Relaxed surfaces of TeLa2 (R-3m)

Miller indices refer to the conventional cell with roughly a = 4.1 Å, c = 22.4 Å. A slab's termination, or an adsorbate's site, needn't be the most stable one. Unless it was free, the lattice is the bulk crystal's, which may come from another functional.

A (0001) slab (4 La and 2 Te atoms), relaxed in r2SCAN+rVV10:
6
Lattice="4.2677 0 0 -2.1339 3.696 0 0 0 26.973" pbc="T T F"
La 0 0 7.889
Te 0 2.464 9.867
La 2.134 1.232 11.918
La 0 2.464 15.055
Te 2.134 1.232 17.107
La 0 0 19.083

A (10-17) slab (10 La and 5 Te atoms, net moment 0.7 μB), relaxed in r2SCAN+rVV10:
15
Lattice="4.2677 0 0 -2.1339 11.2579 0 0 0 26.6972" pbc="T T F"
La 0 10.557 8.092
Te 2.134 8.234 8.251
La 0 6.196 9.522
La 0 2.081 10.249
Te 0 11.131 11.109
La 2.134 8.799 11.557
La 2.134 4.974 12.491
Te 0 2.749 13.368
La 2.134 0.501 14.189
La 0 8.008 15.159
Te 2.134 5.67 15.552
La 0 3.489 16.47
La 2.134 10.579 17.171
Te 0 8.552 18.469
La 2.134 6.232 18.572
